Relaxed structures from a DFT study of B substituting for Si at the coincidence interface of Si-terminated CoSi2(111) with Ta-terminated WC-type TaN(0001)

They can include metastable forms and reference structures, such as a clean host or a free molecule. Learned potentials proposed many of the starting structures, and made any amorphous part.

A periodic cell (BCo35N36Si69Ta48), relaxed in r2SCAN with the first 45 atoms held:
189
Lattice="9.3964 3.255 0 -7.5171 6.51 0 -0.1639 0.9145 26.5371" pbc="T T T"
Si 1.687 0.742 0.128
Si -0.131 4.011 0.103
Si 3.576 4.045 0.129
Si 7.318 3.988 0.099
Si -3.946 4.058 0.101
Si -2.024 7.272 0.135
Si 1.707 7.274 0.096
N 1.868 2.199 21.622
N -0.972 2.737 21.575
N 6.531 3.838 21.599
N 3.727 4.382 21.619
N 0.939 4.903 21.608
N -1.88 5.462 21.583
N -4.708 6.033 21.604
N 5.61 6.568 21.572
N -2.832 8.194 21.626
N 2.803 7.103 21.67
N -0.011 7.632 21.677
N 1.852 9.805 21.669
Ta 0.573 3.221 23.025
Ta 5.259 4.99 23.018
Ta -3.072 6.56 23.031
Ta -2.212 3.837 23.082
Ta 8.086 4.396 23.073
Ta 2.438 5.461 23.113
Ta -0.325 5.97 23.085
Ta -5.94 7.055 23.11
Ta 4.397 7.661 23.074
Ta -1.253 8.77 23.114
Ta 3.425 2.756 23.169
Ta 1.547 8.18 23.328
Si 5.187 3.729 25.204
Si 1.699 3.808 25.207
Si 3.328 7.011 25.234
Si -0.369 7.232 25.238
Si -4.138 7.261 25.209
Si 1.672 10.322 25.232
Si -2.219 3.852 25.54
Co -0.35 2.758 25.626
Co -2.204 6.015 25.647
Co 5.301 6.028 25.629
Co -5.937 5.936 25.697
Co 1.456 6.027 25.702
Co -0.284 9.345 25.703
Co 3.421 2.764 26.134
Si -0.199 1.893 1.582
Si -5.83 5.149 1.591
Si -2.062 5.161 1.589
Si 1.679 5.163 1.591
Si 5.437 5.175 1.583
Si -0.187 8.421 1.594
Si 3.559 1.93 1.797
Co 1.651 0.809 2.386
Co -3.947 4.092 2.359
Co -0.199 4.074 2.352
Co 3.562 4.136 2.397
Co 7.311 4.092 2.354
Co -2.045 7.326 2.391
Co 1.684 7.339 2.356
Si -2.081 3.013 3.167
Si 1.672 3.015 3.169
Si 5.442 3.023 3.175
Si -0.177 6.246 3.163
Si -3.955 6.266 3.179
Si 3.563 6.301 3.186
Si 1.651 9.511 3.164
Si 1.653 0.905 4.703
Si -3.981 4.17 4.689
Si -0.228 4.15 4.677
Si 3.526 4.183 4.709
Si 7.285 4.166 4.683
Si -2.101 7.42 4.703
Si 1.649 7.414 4.679
Co -2.111 3.089 5.472
Co 1.648 3.081 5.46
Co 5.399 3.095 5.471
Co -0.226 6.323 5.454
Co -3.976 6.355 5.48
Co 3.528 6.368 5.485
Co 1.643 9.593 5.453
Si -0.236 2.007 6.236
Si -5.864 5.288 6.239
Si 1.652 5.262 6.235
Si 5.404 5.275 6.246
Si -0.238 8.512 6.204
Si 3.521 2.025 6.268
Si -2.109 5.265 6.257
Si 1.607 3.148 7.747
Si -0.251 6.384 7.749
Si 1.598 9.669 7.742
Si -2.145 3.171 7.773
Si 5.348 3.18 7.769
Si -3.97 6.44 7.768
Si 3.504 6.441 7.772
Co -0.307 8.565 8.501
Co -0.284 2.084 8.565
Co 3.481 2.116 8.608
Co -2.112 5.345 8.6
Co 1.631 5.301 8.556
Co -5.865 5.415 8.561
Co 5.361 5.361 8.57
Si 1.619 7.502 9.148
Si 1.6 1.082 9.329
Si 7.226 4.233 9.265
Si -3.984 4.276 9.338
Si -0.245 4.267 9.381
Si 3.498 4.296 9.375
Si -2.184 7.517 9.372
Si -0.349 8.624 10.74
Si -0.327 2.136 10.786
Si 1.61 5.373 10.85
Si 5.349 5.428 10.831
Si 3.564 8.583 10.752
Si 3.349 2.238 10.883
Si -2.079 5.386 10.879
Co 1.636 7.64 11.36
Co 7.205 4.196 11.61
Co -3.943 4.38 11.806
Co 3.496 4.417 11.85
Co -2.364 7.54 11.812
Co -0.207 4.308 11.879
Co 1.438 1.736 12.12
Si 5.301 3.205 12.132
Si -2.12 3.027 12.167
Si 3.441 6.619 12.23
Si -0.214 6.713 12.182
Si 1.706 9.715 12.234
Si -4.447 6.651 12.258
B 1.765 3.763 12.456
Ta 3.427 2.679 14.149
Ta 5.352 4.906 14.21
Ta 8.128 4.36 14.3
Ta 2.518 5.359 14.31
Ta 1.565 8.052 14.292
Ta -1.222 8.631 14.301
Ta 0.571 3.225 14.359
Ta -2.183 3.871 14.437
Ta -3.093 6.487 14.394
Ta -5.996 7.031 14.392
Ta 4.41 7.631 14.387
Ta -0.332 5.9 14.482
N 3.765 4.325 15.721
N 1.882 2.169 15.773
N 6.558 3.806 15.757
N 0.954 4.851 15.847
N -4.695 5.987 15.844
N 5.622 6.519 15.826
N 2.82 7.035 15.799
N 0.005 7.587 15.833
N -2.805 8.144 15.777
N 1.848 9.751 15.802
N -0.956 2.711 15.85
N -1.884 5.446 15.913
Ta 3.445 2.721 17.214
Ta 8.129 4.344 17.25
Ta 5.313 4.888 17.22
Ta -1.26 8.697 17.244
Ta 0.625 3.255 17.266
Ta -2.206 3.804 17.288
Ta 2.503 5.428 17.25
Ta -0.311 5.98 17.303
Ta -3.142 6.533 17.282
Ta -5.962 7.062 17.266
Ta 4.37 7.604 17.27
Ta 1.557 8.146 17.265
N 1.878 2.187 18.708
N -0.953 2.721 18.714
N 6.56 3.815 18.699
N 3.747 4.353 18.695
N 0.94 4.898 18.722
N -1.887 5.449 18.731
N -4.714 5.991 18.721
N 5.618 6.526 18.707
N 2.802 7.072 18.725
N -0.005 7.623 18.733
N -2.829 8.171 18.708
N 1.862 9.778 18.725
Ta 5.303 4.91 20.145
Ta 3.432 2.744 20.173
Ta 0.617 3.279 20.16
Ta -2.209 3.826 20.161
Ta 8.122 4.36 20.169
Ta 2.494 5.456 20.18
Ta -0.317 5.999 20.186
Ta -3.145 6.548 20.166
Ta -5.97 7.083 20.183
Ta 4.363 7.633 20.174
Ta 1.551 8.168 20.227
Ta -1.267 8.71 20.18

A periodic cell (BCo35N36Si69Ta48), relaxed in r2SCAN with the first 45 atoms held:
189
Lattice="9.3964 3.255 0 -7.5171 6.51 0 -0.1639 0.9145 26.5371" pbc="T T T"
Si 1.687 0.742 0.128
Si -0.131 4.011 0.103
Si 3.576 4.045 0.129
Si 7.318 3.988 0.099
Si -3.946 4.058 0.101
Si -2.024 7.272 0.135
Si 1.707 7.274 0.096
N 1.868 2.199 21.622
N -0.972 2.737 21.575
N 6.531 3.838 21.599
N 3.727 4.382 21.619
N 0.939 4.903 21.608
N -1.88 5.462 21.583
N -4.708 6.033 21.604
N 5.61 6.568 21.572
N -2.832 8.194 21.626
N 2.803 7.103 21.67
N -0.011 7.632 21.677
N 1.852 9.805 21.669
Ta 0.573 3.221 23.025
Ta 5.259 4.99 23.018
Ta -3.072 6.56 23.031
Ta -2.212 3.837 23.082
Ta 8.086 4.396 23.073
Ta 2.438 5.461 23.113
Ta -0.325 5.97 23.085
Ta -5.94 7.055 23.11
Ta 4.397 7.661 23.074
Ta -1.253 8.77 23.114
Ta 3.425 2.756 23.169
Ta 1.547 8.18 23.328
Si 5.187 3.729 25.204
Si 1.699 3.808 25.207
Si 3.328 7.011 25.234
Si -0.369 7.232 25.238
Si -4.138 7.261 25.209
Si 1.672 10.322 25.232
Si -2.219 3.852 25.54
Co -0.35 2.758 25.626
Co -2.204 6.015 25.647
Co 5.301 6.028 25.629
Co -5.937 5.936 25.697
Co 1.456 6.027 25.702
Co -0.284 9.345 25.703
Co 3.421 2.764 26.134
Si -0.18 1.824 1.576
Si -5.812 5.082 1.586
Si -2.041 5.089 1.583
Si 1.698 5.09 1.59
Si 5.457 5.099 1.578
Si -0.164 8.349 1.589
Si 3.585 1.827 1.794
Co -3.926 4.004 2.348
Co 7.336 4.008 2.346
Co 1.67 0.726 2.384
Co -0.174 3.99 2.353
Co 3.583 4.037 2.386
Co -2.013 7.237 2.39
Co 1.707 7.253 2.355
Si -2.054 2.914 3.159
Si 1.697 2.912 3.176
Si 5.471 2.92 3.165
Si -0.148 6.146 3.172
Si -3.929 6.161 3.163
Si 3.591 6.193 3.164
Si 1.677 9.412 3.163
Si -3.931 3.982 4.668
Si -0.178 3.974 4.678
Si 3.583 3.976 4.697
Si 7.335 3.985 4.668
Si -5.819 7.238 4.69
Si -2.044 7.231 4.696
Si 1.702 7.229 4.676
Co -3.928 6.156 5.449
Co 1.69 9.406 5.448
Co -2.061 2.893 5.459
Co 1.702 2.893 5.476
Co 5.466 2.889 5.455
Co -0.17 6.135 5.47
Co 3.588 6.141 5.456
Si -0.181 1.805 6.225
Si 3.584 1.809 6.242
Si -2.054 5.056 6.24
Si 1.708 5.058 6.247
Si 5.465 5.051 6.245
Si -0.176 8.307 6.222
Si 3.581 8.319 6.166
Si -2.069 2.873 7.748
Si 5.463 2.875 7.737
Si 3.594 6.078 7.747
Si -3.911 6.151 7.729
Si 1.704 9.377 7.73
Si 1.694 2.881 7.77
Si -0.19 6.111 7.764
Co 3.641 8.249 8.444
Co -0.2 8.282 8.536
Co -0.214 1.787 8.555
Co 3.606 1.807 8.579
Co -2.07 5.031 8.575
Co 1.699 5.047 8.576
Co 5.466 5.014 8.587
Si -5.82 7.196 9.152
Si 1.727 7.248 9.224
Si -3.89 3.902 9.313
Si -0.21 3.95 9.342
Si 7.333 3.936 9.318
Si 3.583 3.956 9.348
Si -2.081 7.168 9.338
Si -0.374 8.297 10.737
Si 3.798 8.274 10.65
Si 3.533 1.724 10.83
Si -0.213 1.757 10.81
Si 1.666 4.922 10.768
Si -2.099 5.022 10.865
Si 5.469 4.982 10.858
Co -5.926 7.102 11.409
Co 1.747 8.256 11.482
Co 7.421 3.745 11.827
Co -3.922 3.799 11.825
Co -0.207 4.088 11.771
Co 3.499 4.121 11.826
Co -2.036 7.122 11.849
Si -1.986 2.677 12.22
Si 5.285 2.878 12.205
Si 0.439 6.54 12.165
Si 3.288 6.468 12.195
Si 1.695 2.715 12.262
Si -4.111 6.06 12.276
B 1.84 9.917 12.57
Ta 5.316 4.941 14.154
Ta 1.56 8.162 14.223
Ta 3.442 2.807 14.325
Ta -5.958 7.139 14.255
Ta 4.4 7.665 14.344
Ta 0.543 3.329 14.42
Ta -2.215 3.904 14.375
Ta 8.135 4.383 14.361
Ta 2.458 5.445 14.378
Ta -0.381 5.988 14.403
Ta -1.223 8.71 14.386
Ta -3.094 6.611 14.464
N 1.866 2.231 15.802
N -0.984 2.767 15.849
N 6.558 3.859 15.79
N 3.75 4.399 15.777
N -4.711 6.028 15.819
N 5.604 6.566 15.78
N 2.799 7.096 15.795
N 0.005 7.633 15.837
N 1.869 9.809 15.772
N 0.915 4.931 15.869
N -1.914 5.489 15.898
N -2.819 8.219 15.857
Ta 5.306 4.936 17.225
Ta -5.971 7.103 17.246
Ta 3.43 2.768 17.26
Ta 0.608 3.301 17.28
Ta -2.219 3.846 17.273
Ta 8.126 4.388 17.259
Ta 2.491 5.479 17.267
Ta -0.326 6.021 17.294
Ta -3.156 6.57 17.296
Ta 4.357 7.647 17.252
Ta 1.555 8.187 17.253
Ta -1.263 8.738 17.273
N 1.866 2.212 18.717
N -0.963 2.753 18.718
N 6.556 3.848 18.707
N 3.741 4.39 18.709
N 0.928 4.932 18.727
N -1.895 5.473 18.728
N -4.725 6.018 18.717
N 5.611 6.558 18.703
N 2.796 7.106 18.727
N -0.007 7.649 18.735
N -2.835 8.198 18.729
N 1.862 9.806 18.721
Ta 5.3 4.928 20.148
Ta 3.427 2.76 20.184
Ta 0.612 3.295 20.163
Ta -2.213 3.842 20.159
Ta 8.12 4.375 20.17
Ta 2.49 5.474 20.185
Ta -0.321 6.014 20.186
Ta -3.15 6.562 20.169
Ta -5.974 7.097 20.18
Ta 4.36 7.649 20.17
Ta 1.548 8.184 20.224
Ta -1.269 8.725 20.187

A slab (BCo35N36Si69Ta48), relaxed in r2SCAN with the first 45 atoms held:
189
Lattice="9.3964 3.255 0 -7.5171 6.51 0 0 0 37.41" pbc="T T F"
N -0.974 2.744 13.722
N -3.788 3.32 13.722
N 6.529 3.841 13.749
N 0.934 4.908 13.749
N -1.882 5.469 13.722
N -4.71 6.039 13.749
N -0.03 0.044 13.817
N 4.682 1.687 13.768
N 1.865 2.205 13.768
N 3.722 4.386 13.768
N 2.799 7.108 13.817
N -0.016 7.635 13.817
Ta -1.312 1.146 15.223
Ta 0.571 3.227 15.17
Ta -2.215 3.844 15.227
Ta -5.002 4.412 15.223
Ta 5.255 4.995 15.17
Ta -0.329 5.974 15.223
Ta -3.073 6.565 15.17
Ta 1.574 0.55 15.258
Ta 6.261 2.263 15.258
Ta 3.423 2.759 15.314
Ta 2.434 5.465 15.258
Ta 1.544 8.184 15.473
Si -0.207 0.553 17.38
Si 5.188 3.728 17.352
Si 1.702 3.803 17.352
Si 3.328 7.006 17.38
Si -0.368 7.228 17.38
Si -4.138 7.257 17.352
Si -2.215 3.844 17.686
Co -0.345 2.753 17.779
Co 7.234 2.831 17.846
Co -5.937 5.933 17.846
Co -2.204 6.009 17.779
Co 1.456 6.023 17.846
Co 5.302 6.026 17.779
Co 3.423 2.759 18.279
Si 1.526 1.652 18.813
Si -0.294 4.922 18.784
Si 7.155 4.897 18.784
Si -4.108 4.968 18.784
Si 3.413 4.956 18.813
Si -2.187 8.18 18.813
Si 1.544 8.184 18.778
B 1.233 6.558 5.114
Ta 1.541 0.597 6.509
Ta -1.27 1.138 6.507
Ta 6.224 2.232 6.501
Ta 3.431 2.757 6.506
Ta 0.6 3.278 6.497
Ta -2.224 3.845 6.502
Ta -5.012 4.395 6.499
Ta 5.307 4.921 6.505
Ta 2.515 5.446 6.489
Ta -0.373 6.002 6.487
Ta -3.161 6.552 6.505
Ta 1.551 8.224 6.493
N -0.018 0.066 7.986
N 4.674 1.679 7.975
N 1.856 2.212 7.975
N -0.962 2.754 7.973
N -3.778 3.304 7.972
N 6.551 3.846 7.976
N 3.752 4.372 7.982
N 0.918 4.927 7.963
N -1.922 5.466 7.979
N -4.717 6.015 7.975
N 2.798 7.102 7.968
N -0.023 7.645 7.968
Ta 1.544 0.587 9.416
Ta -1.276 1.129 9.413
Ta 6.245 2.214 9.412
Ta 3.422 2.759 9.414
Ta 0.605 3.304 9.404
Ta -2.213 3.844 9.405
Ta -5.038 4.387 9.408
Ta 5.301 4.931 9.409
Ta 2.483 5.474 9.408
Ta -0.332 6.016 9.405
Ta -3.153 6.559 9.409
Ta 1.543 8.183 9.419
N -0.024 0.04 10.879
N 4.678 1.679 10.866
N 1.859 2.213 10.866
N -0.963 2.755 10.857
N -3.784 3.307 10.857
N 6.554 3.841 10.862
N 3.731 4.387 10.865
N 0.92 4.931 10.859
N -1.895 5.473 10.856
N -4.722 6.016 10.862
N 2.791 7.103 10.876
N -0.016 7.642 10.876
Ta 1.541 0.588 12.332
Ta -1.28 1.123 12.322
Ta 6.244 2.214 12.331
Ta 3.423 2.759 12.332
Ta 0.607 3.297 12.304
Ta -2.215 3.844 12.3
Ta -5.039 4.396 12.321
Ta 5.297 4.929 12.306
Ta 2.484 5.475 12.33
Ta -0.325 6.014 12.319
Ta -3.152 6.562 12.305
Ta 1.544 8.184 12.374
Si -0.341 2.744 20.259
Si 7.188 2.76 20.27
Si -5.971 6.004 20.268
Si -2.204 6.011 20.259
Si 1.538 6.015 20.27
Si 5.296 6.02 20.261
Si 3.419 2.757 20.471
Co -4.086 4.928 21.033
Co -0.336 4.914 21.03
Co 7.174 4.93 21.033
Co 1.545 8.183 21.036
Co 1.507 1.65 21.073
Co 3.422 4.966 21.073
Co -2.184 8.162 21.067
Si -2.215 3.839 21.836
Si 1.535 3.842 21.85
Si 5.307 3.845 21.847
Si -4.095 7.087 21.849
Si -0.313 7.076 21.837
Si 3.427 7.125 21.847
Si -0.364 0.574 21.851
Si 1.538 1.665 23.383
Si -4.09 4.925 23.356
Si -0.334 4.918 23.351
Si 3.423 4.93 23.381
Si 7.179 4.922 23.356
Si -2.213 8.175 23.375
Si 1.545 8.18 23.357
Co -0.344 0.581 24.145
Co -2.213 3.835 24.131
Co 1.544 3.836 24.143
Co 5.301 3.835 24.139
Co -4.096 7.091 24.143
Co -0.33 7.085 24.117
Co 3.426 7.103 24.14
Si 7.178 2.743 24.883
Si -0.338 2.751 24.898
Si 3.422 2.75 24.905
Si -5.977 6.011 24.903
Si -2.211 6.004 24.877
Si 1.546 6.008 24.882
Si 5.303 6.007 24.893
Si -2.215 3.826 26.437
Si 1.551 3.827 26.447
Si 5.301 3.836 26.439
Si -4.101 7.087 26.447
Si -0.333 7.085 26.413
Si 3.431 7.09 26.441
Si -0.335 0.585 26.45
Co 3.433 2.743 27.217
Co 7.179 2.743 27.18
Co -0.335 2.756 27.213
Co -5.981 5.998 27.215
Co -2.212 5.998 27.177
Co 1.55 6.005 27.178
Co 5.304 6.001 27.205
Si 1.546 1.661 27.971
Si -4.092 4.922 27.972
Si -0.328 4.928 27.962
Si 3.421 4.914 27.978
Si 7.187 4.91 27.971
Si -2.205 8.16 27.966
Si 1.533 8.166 27.966
Si 3.464 2.717 29.518
Si -0.33 2.795 29.516
Si 7.182 2.761 29.473
Si -6.018 5.979 29.517
Si -2.227 5.993 29.468
Si 1.559 5.993 29.469
Si 5.303 6 29.502
Co 1.544 1.659 30.247
Co -0.331 4.973 30.238
Co -2.166 8.138 30.243
Co 1.495 8.141 30.241
Co -4.104 4.917 30.26
Co 3.429 4.903 30.266
Co 7.19 4.926 30.26
Si -0.322 0.588 30.873
Si -2.218 3.827 30.883
Si 1.551 3.808 30.873
Si 5.305 3.836 30.887
Si -4.114 7.09 30.873
Si 3.431 7.082 30.886

A slab (BCo35N36Si69Ta48), relaxed in r2SCAN with the first 45 atoms held:
189
Lattice="9.3964 3.255 0 -7.5171 6.51 0 0 0 37.41" pbc="T T F"
N -0.974 2.744 13.722
N -3.788 3.32 13.722
N 6.529 3.841 13.749
N 0.934 4.908 13.749
N -1.882 5.469 13.722
N -4.71 6.039 13.749
N -0.03 0.044 13.817
N 4.682 1.687 13.768
N 1.865 2.205 13.768
N 3.722 4.386 13.768
N 2.799 7.108 13.817
N -0.016 7.635 13.817
Ta -1.312 1.146 15.223
Ta 0.571 3.227 15.17
Ta -2.215 3.844 15.227
Ta -5.002 4.412 15.223
Ta 5.255 4.995 15.17
Ta -0.329 5.974 15.223
Ta -3.073 6.565 15.17
Ta 1.574 0.55 15.258
Ta 6.261 2.263 15.258
Ta 3.423 2.759 15.314
Ta 2.434 5.465 15.258
Ta 1.544 8.184 15.473
Si -0.207 0.553 17.38
Si 5.188 3.728 17.352
Si 1.702 3.803 17.352
Si 3.328 7.006 17.38
Si -0.368 7.228 17.38
Si -4.138 7.257 17.352
Si -2.215 3.844 17.686
Co -0.345 2.753 17.779
Co 7.234 2.831 17.846
Co -5.937 5.933 17.846
Co -2.204 6.009 17.779
Co 1.456 6.023 17.846
Co 5.302 6.026 17.779
Co 3.423 2.759 18.279
Si 1.526 1.652 18.813
Si -0.294 4.922 18.784
Si 7.155 4.897 18.784
Si -4.108 4.968 18.784
Si 3.413 4.956 18.813
Si -2.187 8.18 18.813
Si 1.544 8.184 18.778
Ta 1.543 0.589 6.506
Ta -1.275 1.131 6.504
Ta 6.243 2.217 6.506
Ta 3.423 2.76 6.504
Ta 0.605 3.302 6.502
Ta -2.215 3.845 6.499
Ta -5.035 4.388 6.504
Ta 5.302 4.929 6.502
Ta 2.483 5.473 6.506
Ta -0.335 6.016 6.504
Ta -3.155 6.558 6.502
Ta 1.544 8.185 6.511
N -0.022 0.045 7.984
N 4.677 1.676 7.979
N 1.858 2.216 7.979
N -0.962 2.758 7.976
N -3.782 3.303 7.976
N 6.555 3.844 7.979
N 3.735 4.387 7.979
N 0.918 4.93 7.979
N -1.9 5.473 7.976
N -4.721 6.015 7.979
N 2.795 7.101 7.984
N -0.02 7.643 7.984
Ta 1.543 0.589 9.412
Ta -1.275 1.13 9.409
Ta 6.243 2.216 9.412
Ta 3.423 2.759 9.409
Ta 0.605 3.301 9.405
Ta -2.215 3.844 9.4
Ta -5.036 4.388 9.409
Ta 5.301 4.929 9.405
Ta 2.483 5.473 9.412
Ta -0.334 6.016 9.409
Ta -3.154 6.558 9.405
Ta 1.544 8.184 9.424
N -0.024 0.041 10.88
N 4.678 1.679 10.866
N 1.86 2.214 10.866
N -0.964 2.755 10.857
N -3.784 3.306 10.857
N 6.554 3.842 10.862
N 3.732 4.386 10.866
N 0.92 4.93 10.862
N -1.896 5.473 10.857
N -4.722 6.017 10.862
N 2.793 7.104 10.88
N -0.017 7.643 10.88
Ta 1.541 0.589 12.331
Ta -1.28 1.123 12.32
Ta 6.244 2.214 12.331
Ta 3.423 2.759 12.331
Ta 0.607 3.297 12.304
Ta -2.215 3.844 12.299
Ta -5.038 4.396 12.32
Ta 5.297 4.929 12.304
Ta 2.485 5.475 12.331
Ta -0.325 6.014 12.32
Ta -3.152 6.562 12.304
Ta 1.544 8.184 12.376
Si -0.34 2.749 20.26
Si 7.193 2.765 20.268
Si -5.967 6.007 20.27
Si -2.201 6.017 20.257
Si 1.539 6.018 20.267
Si 5.299 6.025 20.259
Si 3.428 2.767 20.475
Co -4.08 4.932 21.034
Co -0.337 4.92 21.03
Co 7.175 4.934 21.034
Co 1.551 8.184 21.034
Co 1.514 1.657 21.066
Co 3.425 4.976 21.073
Co -2.176 8.17 21.067
Si -0.359 0.579 21.838
Si -2.211 3.841 21.844
Si 1.539 3.85 21.841
Si -4.088 7.094 21.841
Si -0.308 7.083 21.832
Si 5.308 3.855 21.854
Si 3.435 7.133 21.855
Si -0.323 4.93 23.346
Si 1.548 1.676 23.372
Si -4.065 4.93 23.355
Si 7.175 4.922 23.356
Si 3.428 4.958 23.38
Si -2.203 8.182 23.37
Si 1.552 8.191 23.351
Co -0.337 0.589 24.129
Co 1.552 3.852 24.13
Co -4.082 7.103 24.13
Co -0.321 7.097 24.118
Co -2.189 3.831 24.15
Co 5.288 3.843 24.155
Co 3.442 7.135 24.156
Si -0.32 2.756 24.901
Si 3.422 2.76 24.906
Si 7.178 2.757 24.873
Si -5.965 6.031 24.907
Si -2.198 6.01 24.869
Si 1.56 6.027 24.873
Si 5.311 6.02 24.882
Si -0.343 0.588 26.406
Si 1.563 3.866 26.406
Si -4.071 7.091 26.407
Si -0.32 7.1 26.417
Si -2.15 3.81 26.456
Si 5.261 3.824 26.457
Si 3.446 7.165 26.459
Co 7.174 2.76 27.174
Co -2.191 5.998 27.171
Co 1.572 6.035 27.173
Co 5.319 6.019 27.181
B 1.566 1.675 27.288
Co -0.192 2.693 27.257
Co 3.314 2.688 27.262
Co -5.967 6.163 27.262
Si -4.07 4.928 27.95
Si -0.306 4.94 27.945
Si 7.19 4.925 27.948
Si -2.2 8.171 27.949
Si 3.439 4.942 27.951
Si 1.545 8.193 27.95
Co 1.563 1.677 29.275
Si 7.181 2.745 29.476
Si -0.399 2.81 29.505
Si 3.526 2.808 29.509
Si -5.959 5.921 29.51
Si -2.175 6.01 29.475
Si 1.558 6.039 29.475
Si 5.32 6.016 29.488
Co -0.323 4.92 30.248
Co -4.094 4.937 30.254
Co 3.446 4.915 30.255
Co 7.213 4.944 30.252
Co -2.204 8.196 30.253
Co 1.572 8.185 30.254
Si -0.285 0.609 30.688
Si 1.561 3.809 30.685
Si -4.11 7.121 30.687
Si -2.231 3.861 30.91
Si 5.348 3.869 30.914
Si -0.321 7.101 30.911
Si 3.445 7.068 30.914

A slab (BCo35N36Si69Ta48), relaxed in r2SCAN with the first 45 atoms held:
189
Lattice="9.3964 3.255 0 -7.5171 6.51 0 0 0 37.41" pbc="T T F"
N -0.974 2.744 13.722
N -3.788 3.32 13.722
N 6.529 3.841 13.749
N 0.934 4.908 13.749
N -1.882 5.469 13.722
N -4.71 6.039 13.749
N -0.03 0.044 13.817
N 4.682 1.687 13.768
N 1.865 2.205 13.768
N 3.722 4.386 13.768
N 2.799 7.108 13.817
N -0.016 7.635 13.817
Ta -1.312 1.146 15.223
Ta 0.571 3.227 15.17
Ta -2.215 3.844 15.227
Ta -5.002 4.412 15.223
Ta 5.255 4.995 15.17
Ta -0.329 5.974 15.223
Ta -3.073 6.565 15.17
Ta 1.574 0.55 15.258
Ta 6.261 2.263 15.258
Ta 3.423 2.759 15.314
Ta 2.434 5.465 15.258
Ta 1.544 8.184 15.473
Si -0.207 0.553 17.38
Si 5.188 3.728 17.352
Si 1.702 3.803 17.352
Si 3.328 7.006 17.38
Si -0.368 7.228 17.38
Si -4.138 7.257 17.352
Si -2.215 3.844 17.686
Co -0.345 2.753 17.779
Co 7.234 2.831 17.846
Co -5.937 5.933 17.846
Co -2.204 6.009 17.779
Co 1.456 6.023 17.846
Co 5.302 6.026 17.779
Co 3.423 2.759 18.279
Si 1.526 1.652 18.813
Si -0.294 4.922 18.784
Si 7.155 4.897 18.784
Si -4.108 4.968 18.784
Si 3.413 4.956 18.813
Si -2.187 8.18 18.813
Si 1.544 8.184 18.778
Ta 1.543 0.589 6.506
Ta -1.275 1.131 6.505
Ta 6.243 2.217 6.506
Ta 3.423 2.76 6.504
Ta 0.605 3.302 6.502
Ta -2.215 3.845 6.5
Ta -5.035 4.388 6.505
Ta 5.302 4.929 6.502
Ta 2.483 5.473 6.506
Ta -0.335 6.016 6.505
Ta -3.155 6.558 6.502
Ta 1.544 8.185 6.511
N -0.022 0.045 7.984
N 4.677 1.676 7.98
N 1.858 2.216 7.98
N -0.962 2.758 7.977
N -3.782 3.303 7.977
N 6.555 3.844 7.98
N 3.735 4.387 7.98
N 0.918 4.93 7.98
N -1.9 5.473 7.977
N -4.721 6.015 7.98
N 2.795 7.101 7.984
N -0.02 7.643 7.985
Ta 1.543 0.589 9.412
Ta -1.275 1.13 9.409
Ta 6.243 2.216 9.412
Ta 3.423 2.759 9.409
Ta 0.605 3.301 9.405
Ta -2.215 3.844 9.401
Ta -5.036 4.388 9.409
Ta 5.301 4.929 9.405
Ta 2.483 5.473 9.412
Ta -0.334 6.016 9.409
Ta -3.154 6.558 9.405
Ta 1.544 8.184 9.424
N -0.024 0.041 10.88
N 4.678 1.679 10.866
N 1.86 2.213 10.866
N -0.964 2.755 10.857
N -3.784 3.306 10.857
N 6.554 3.842 10.863
N 3.732 4.386 10.866
N 0.92 4.93 10.862
N -1.896 5.473 10.857
N -4.722 6.017 10.863
N 2.793 7.104 10.88
N -0.017 7.643 10.88
Ta 1.541 0.589 12.331
Ta -1.28 1.123 12.32
Ta 6.244 2.214 12.331
Ta 3.423 2.759 12.331
Ta 0.607 3.297 12.304
Ta -2.215 3.844 12.299
Ta -5.039 4.396 12.32
Ta 5.297 4.929 12.304
Ta 2.485 5.475 12.331
Ta -0.325 6.014 12.321
Ta -3.152 6.562 12.304
Ta 1.544 8.184 12.376
Si -0.34 2.749 20.259
Si 7.189 2.763 20.269
Si -5.972 6.006 20.268
Si -2.202 6.015 20.259
Si 1.537 6.018 20.269
Si 5.297 6.023 20.26
Si 3.424 2.759 20.471
Co -4.086 4.933 21.032
Co -0.336 4.92 21.031
Co 7.175 4.934 21.032
Co 1.544 8.184 21.036
Co 1.509 1.653 21.072
Co 3.423 4.97 21.072
Co -2.179 8.164 21.069
Si -0.363 0.577 21.846
Si -2.214 3.844 21.833
Si 1.536 3.846 21.847
Si 5.308 3.848 21.844
Si -4.092 7.091 21.846
Si -0.312 7.08 21.847
Si 3.427 7.128 21.845
Si 1.541 1.671 23.38
Si -4.088 4.932 23.354
Si -0.333 4.925 23.351
Si 3.424 4.935 23.379
Si 7.181 4.928 23.355
Si -2.208 8.18 23.375
Si 1.546 8.184 23.356
Co -0.342 0.587 24.14
Co -2.213 3.841 24.128
Co 1.545 3.842 24.14
Co 5.302 3.843 24.135
Co -4.093 7.098 24.139
Co -0.328 7.091 24.136
Co 3.429 7.108 24.136
Si -0.336 2.757 24.889
Si 3.424 2.756 24.898
Si 7.179 2.753 24.885
Si -5.975 6.017 24.895
Si -2.212 6.009 24.881
Si 1.551 6.012 24.886
Si 5.304 6.013 24.885
Si -0.336 0.594 26.441
Si -2.214 3.838 26.432
Si 1.56 3.836 26.44
Si 5.307 3.842 26.434
Si -4.099 7.089 26.439
Si -0.33 7.092 26.432
Si 3.431 7.096 26.436
Co 3.439 2.747 27.21
Co -0.331 2.766 27.202
Co 7.183 2.755 27.187
Co -5.983 6.006 27.207
Co -2.213 6.006 27.186
Co 1.555 6.009 27.188
Co 5.306 6.009 27.197
Si 1.549 1.669 27.958
Si -4.094 4.925 27.959
Si -0.327 4.931 27.951
Si 3.431 4.918 27.965
Si 7.188 4.925 27.958
Si -2.203 8.171 27.96
Si 1.539 8.175 27.959
Si 3.459 2.736 29.509
Si -0.33 2.785 29.506
Si 7.187 2.752 29.477
Si -5.999 5.992 29.508
Si -2.209 6.012 29.48
Si 1.546 6.01 29.482
Si 5.306 6.008 29.5
Co 1.551 1.667 30.233
Co -4.095 4.927 30.244
Co 7.193 4.924 30.244
Co -0.333 5.035 30.25
Co 3.426 4.917 30.251
B -0.327 7.083 30.288
Co -2.102 8.119 30.264
Co 1.444 8.12 30.261
Si -0.314 0.578 30.876
Si -2.199 3.836 30.886
Si 1.534 3.829 30.875
Si 5.298 3.83 30.893
Si -4.09 7.111 30.878
Si 3.422 7.107 30.893
